Relaxed structures: GaAs0.875Sb0.125/AlP on GaAs(001)

Each layer is strained to the substrate's lattice, and an alloy is one quasirandom cell.

A superlattice of the two layers (Al24As21Ga24P24Sb3), relaxed in r2SCAN:
96
Lattice="7.9917 0 0 0 7.9917 0 0 0 33.0788" pbc="T T T"
Ga 0.082 3.998 0.684
Ga 3.911 3.999 0.675
Ga 0.007 7.99 0.762
Ga 3.99 7.987 0.755
As 2.001 4 2.181
Sb 5.988 4.003 2.19
As 2.003 7.988 2.188
As 5.99 7.989 2.186
Ga 2.009 1.996 3.601
Ga 1.999 5.997 3.618
Ga 5.984 1.911 3.68
Ga 5.993 6.085 3.699
As 0.017 1.982 5.029
As 3.98 1.983 5.074
As 0.018 6.01 5.075
As 3.979 6.01 5.081
Ga 0.001 3.971 6.45
Ga 0.017 0.025 6.475
Ga 3.983 0.002 6.508
Ga 3.998 3.995 6.488
As 1.982 0.023 7.896
As 6.014 0.018 7.898
As 1.981 3.976 7.894
As 6.014 3.976 7.895
Ga 1.994 1.984 9.346
Ga 1.921 6.008 9.257
Ga 6.087 5.992 9.283
Ga 5.998 1.997 9.361
As 0.013 1.984 10.778
As 3.981 1.97 10.782
As 0.023 6.012 10.771
Sb 3.988 6.004 10.786
Ga 0.003 0.006 12.24
Ga 3.896 3.893 12.249
Ga 0.075 3.997 12.162
Ga 3.998 0.083 12.334
As 1.977 0.021 13.707
As 6.017 0.027 13.719
As 1.965 3.975 13.707
Sb 6.005 3.984 13.712
Ga 1.996 5.999 15.113
Ga 6.02 1.919 15.243
Ga 1.967 1.994 15.155
Ga 5.992 6.088 15.203
As 0.021 1.98 16.638
As 3.972 1.982 16.586
As 0.021 6.012 16.584
As 3.971 6.014 16.579
Al 3.971 0 18.016
Al 0.001 4.009 17.999
Al 3.993 3.999 17.981
Al 0.022 7.979 18.035
P 2.002 4.001 19.317
P 5.988 4.001 19.308
P 5.988 7.987 19.316
P 2.002 7.988 19.36
Al 1.999 2.007 20.647
Al 5.992 1.999 20.631
Al 5.989 5.992 20.639
Al 2.002 5.985 20.655
P 3.999 2.001 21.957
P 7.988 2.001 21.953
P 3.999 5.99 21.966
P 7.988 5.99 21.957
Al 3.997 0.002 23.274
Al 7.991 0.001 23.27
Al 3.998 3.994 23.278
Al 7.989 3.995 23.274
P 1.997 0 24.59
P 5.995 0 24.59
P 1.997 3.995 24.59
P 5.995 3.995 24.59
Al 1.997 1.998 25.908
Al 5.994 2 25.904
Al 1.998 5.993 25.907
Al 5.994 5.991 25.903
P 3.999 2.001 27.221
P 7.988 2.001 27.222
P 3.999 5.99 27.221
P 7.988 5.99 27.221
Al 4.004 0 28.53
Al 3.997 3.995 28.545
Al 7.99 3.995 28.545
Al 7.983 7.991 28.53
P 1.997 0.001 29.819
P 5.994 0 29.862
P 1.998 3.995 29.861
P 5.994 3.995 29.87
Al 1.997 1.975 31.15
Al 1.998 6.016 31.147
Al 5.995 1.995 31.185
Al 5.994 5.996 31.183
P 0.018 1.979 32.479
P 3.977 1.979 32.475
P 0.019 6.013 32.475
P 3.977 6.013 32.469
